Relaxed structures: I4/mmm Cs2HgO2(110) on C2/m AlNbO4(20-1)

2 cells of Cs2HgO2(110) on 3 of AlNbO4(20-1), with [1-11] along [1-12]; the film is strained by −2.8% and −4.8% in the plane and +2.8% along its normal. The learned potential PET-MAD placed the film on the substrate, for up to three pairs of terminations. DFT then relaxed up to 6 Å on each side of the interface, with the rest of the substrate held and the rest of the film rigid, and the same atoms of each slab alone.

The interface (24 Al, 24 Cs, 12 Hg, 24 Nb and 120 O atoms), relaxed in r2SCAN+rVV10:
204
Lattice="-1.8774 7.3836 0 -11.2646 0 0 0 0 53.76" pbc="T T F"
O -11.264 5.112 7.124
O -7.509 5.112 7.124
O -3.754 5.112 7.124
Nb -9.386 5.038 7.843
Nb -5.631 5.038 7.843
Nb -1.876 5.038 7.843
O -9.387 3.496 8.74
O -5.632 3.496 8.74
O -1.877 3.496 8.74
O -9.39 6.371 9.005
O -5.635 6.371 9.005
O -1.881 6.371 9.005
O -11.265 1.669 9.673
O -7.51 1.669 9.673
O -3.755 1.669 9.673
Al -9.387 2.072 9.893
Al -5.632 2.072 9.893
Al -1.877 2.072 9.893
Al -11.264 0.053 10.573
Al -7.509 0.053 10.573
Al -3.754 0.053 10.573
O -9.387 0.377 10.772
O -5.632 0.377 10.772
O -1.877 0.377 10.772
O -9.387 2.94 11.481
O -5.633 2.94 11.481
O -1.878 2.94 11.481
O -9.388 5.833 11.525
O -5.633 5.833 11.525
O -1.878 5.833 11.525
O -11.265 0.974 12.363
O -7.51 0.974 12.363
O -3.755 0.974 12.363
Nb -9.387 4.42 12.622
Nb -5.632 4.42 12.622
Nb -1.877 4.42 12.622
Nb -9.388 1.071 12.913
Nb -5.633 1.071 12.913
Nb -1.878 1.071 12.913
O -11.265 4.503 13.183
O -7.51 4.503 13.183
O -3.755 4.503 13.183
O -9.387 2.557 14.039
O -5.632 2.557 14.039
O -1.877 2.557 14.039
O -11.265 7.04 14.01
O -7.51 7.04 14.01
O -3.755 7.04 14.01
O -9.387 5.062 14.712
O -5.632 5.062 14.712
O -1.877 5.062 14.712
Al -11.265 5.431 14.889
Al -7.51 5.431 14.889
Al -3.755 5.431 14.889
Al -9.387 3.363 15.696
Al -5.632 3.363 15.696
Al -1.877 3.363 15.696
O -11.265 3.732 15.873
O -7.51 3.732 15.873
O -3.755 3.732 15.873
O -11.265 6.237 16.546
O -7.51 6.237 16.546
O -3.755 6.237 16.546
O -9.387 1.754 16.575
O -5.632 1.754 16.575
O -1.877 1.754 16.575
O -9.387 4.29 17.403
O -5.632 4.29 17.403
O -1.877 4.29 17.403
Nb -9.387 0.342 17.679
Nb -5.632 0.342 17.679
Nb -1.877 0.342 17.679
Nb -11.265 4.408 17.956
Nb -7.51 4.408 17.956
Nb -3.755 4.408 17.956
O -11.265 0.459 18.231
O -7.51 0.459 18.231
O -3.755 0.459 18.231
O -11.265 2.995 19.059
O -7.51 2.995 19.059
O -3.755 2.995 19.059
O -11.265 5.896 19.088
O -7.51 5.896 19.088
O -3.755 5.896 19.088
O -9.387 1.018 19.762
O -5.632 1.018 19.762
O -1.877 1.018 19.762
Al -11.265 1.387 19.938
Al -7.51 1.387 19.938
Al -3.755 1.387 19.938
Al -11.265 6.702 20.746
Al -7.51 6.702 20.746
Al -3.755 6.702 20.746
O -9.387 7.071 20.922
O -5.632 7.071 20.922
O -1.877 7.071 20.922
O -11.265 2.193 21.595
O -7.51 2.193 21.595
O -3.755 2.193 21.595
O -11.265 5.094 21.624
O -7.51 5.094 21.624
O -3.755 5.094 21.624
O -5.643 0.245 22.448
O -9.386 0.228 22.465
O -1.867 0.237 22.451
Nb -11.268 3.686 22.733
Nb -7.529 3.677 22.722
Nb -3.733 3.686 22.725
Nb -7.507 0.301 23.024
Nb -11.264 0.352 23.008
Nb -3.756 0.354 22.976
O -5.638 3.761 23.239
O -9.402 3.779 23.3
O -1.859 3.819 23.274
O -5.659 6.292 24.018
O -3.724 1.831 24.125
O -1.865 6.352 24.146
O -11.29 1.831 24.171
O -7.514 1.768 24.178
O -9.37 6.302 24.169
O -7.514 4.331 24.83
O -3.761 4.404 24.787
O -11.256 4.418 24.93
Al -5.642 4.676 24.968
Al -9.361 4.694 25.139
Al -1.905 4.798 25.144
Al -7.435 2.635 25.748
Al -11.346 2.719 25.735
Al -3.752 2.728 25.693
O -5.612 3.07 25.901
O -9.372 3.043 26.014
O -1.912 3.155 25.954
O -5.628 5.674 26.472
O -2.104 5.804 26.737
O -3.748 1.361 26.825
O -9.213 5.64 26.794
O -7.381 1.372 27.106
O -11.409 1.468 27.056
Nb -5.637 7.094 27.542
Nb -9.384 7.081 27.881
Nb -1.993 7.226 27.864
O -11.307 7.063 28.043
O -7.279 7.004 28.458
O -3.997 7.021 28.49
Cs -9.275 2.733 28.898
O -11.259 0.189 29.877
O -9.426 6.966 29.884
Cs -5.311 1.948 30.305
Hg -1.334 1.607 30.406
Hg -8.05 5.63 30.527
Cs -11.699 5.274 30.697
Cs -4.199 5.37 30.86
O -2.513 3.024 30.996
O -6.845 4.2 31
O -5.176 1.463 33.555
O -11.696 5.282 33.707
Hg -5.86 7.307 33.695
Cs -9.582 7.379 33.659
Cs -0.286 0.049 33.844
Cs -6.868 3.687 33.84
Cs -2.967 3.501 33.884
Hg -10.567 3.685 33.864
O -4.634 5.786 33.859
O -9.462 2.093 34.037
O -0.545 0.13 36.973
Cs -9.197 1.82 36.973
Cs -5.223 1.786 36.972
Hg -1.575 1.805 36.973
O -2.607 3.478 36.97
O -7.116 3.822 36.973
Cs -11.794 5.477 36.972
Hg -8.146 5.497 36.973
Cs -4.504 5.512 36.973
O -9.178 7.17 36.97
O -4.954 1.632 40.136
O -9.462 1.976 40.139
Cs -2.876 3.631 40.139
Hg -10.492 3.651 40.139
Cs -6.85 3.666 40.139
O -11.525 5.324 40.136
O -4.769 5.668 40.139
Cs -9.447 7.323 40.139
Hg -5.799 7.343 40.139
Cs -2.157 7.358 40.139
Cs -5.266 1.758 43.292
Cs -9.159 1.854 43.293
Cs -11.837 5.45 43.292
Cs -4.466 5.545 43.293
O -0.426 0.232 43.421
Hg -1.579 1.809 43.415
O -2.734 3.385 43.428
O -6.997 3.924 43.421
Hg -8.15 5.501 43.415
O -9.305 7.077 43.428
O -5.098 1.528 46.394
O -9.334 2.086 46.391
Hg -10.502 3.653 46.41
O -11.668 5.22 46.394
O -4.641 5.778 46.391
Hg -5.808 7.345 46.41
Cs -2.946 3.612 46.567
Cs -6.791 3.69 46.552
Cs -9.517 7.304 46.567
Cs -2.097 7.382 46.552

The strained slab of I4/mmm Cs2HgO2(110) alone (24 Cs, 12 Hg and 24 O atoms), relaxed in r2SCAN+rVV10:
60
Lattice="-1.8774 7.3836 0 -11.2646 0 0 0 0 30.24" pbc="T T F"
Cs -5.308 1.788 7.109
Cs -11.879 5.481 7.101
Cs -4.458 5.567 7.146
Cs -9.149 1.871 7.157
O -0.429 0.269 7.295
Hg -1.598 1.834 7.272
O -2.768 3.4 7.286
O -6.998 3.958 7.303
Hg -8.168 5.522 7.281
O -9.338 7.087 7.293
O -11.676 5.259 10.25
O -5.104 1.562 10.258
O -9.357 2.114 10.281
Hg -10.515 3.687 10.276
O -4.66 5.802 10.285
Hg -5.821 7.374 10.281
Cs -0.253 0.043 10.382
Cs -2.938 3.624 10.387
Cs -6.822 3.731 10.392
Cs -9.513 7.319 10.39
O -0.563 0.154 13.546
Cs -9.216 1.843 13.545
Cs -5.241 1.809 13.545
Hg -1.593 1.829 13.545
O -2.626 3.502 13.542
O -7.134 3.846 13.546
Cs -11.813 5.501 13.545
Hg -8.164 5.521 13.545
Cs -4.522 5.535 13.545
O -9.197 7.193 13.542
O -4.973 1.656 16.708
O -9.481 2 16.712
Hg -10.511 3.675 16.711
Cs -6.869 3.689 16.711
Cs -2.895 3.655 16.711
O -11.544 5.348 16.708
O -4.788 5.691 16.712
Cs -9.466 7.347 16.711
Hg -5.818 7.367 16.711
Cs -2.175 7.381 16.711
Cs -5.285 1.782 19.865
Cs -9.178 1.877 19.866
Cs -11.855 5.474 19.865
Cs -4.484 5.569 19.866
O -0.445 0.256 19.993
Hg -1.597 1.832 19.987
O -2.753 3.408 20
O -7.015 3.947 19.993
Hg -8.168 5.524 19.987
O -9.324 7.1 20
O -5.116 1.551 22.966
O -9.353 2.11 22.963
Hg -10.52 3.676 22.982
O -11.687 5.243 22.966
O -4.659 5.801 22.963
Hg -5.827 7.368 22.982
Cs -0.238 0.021 23.125
Cs -2.965 3.636 23.139
Cs -6.809 3.713 23.125
Cs -9.536 7.327 23.139
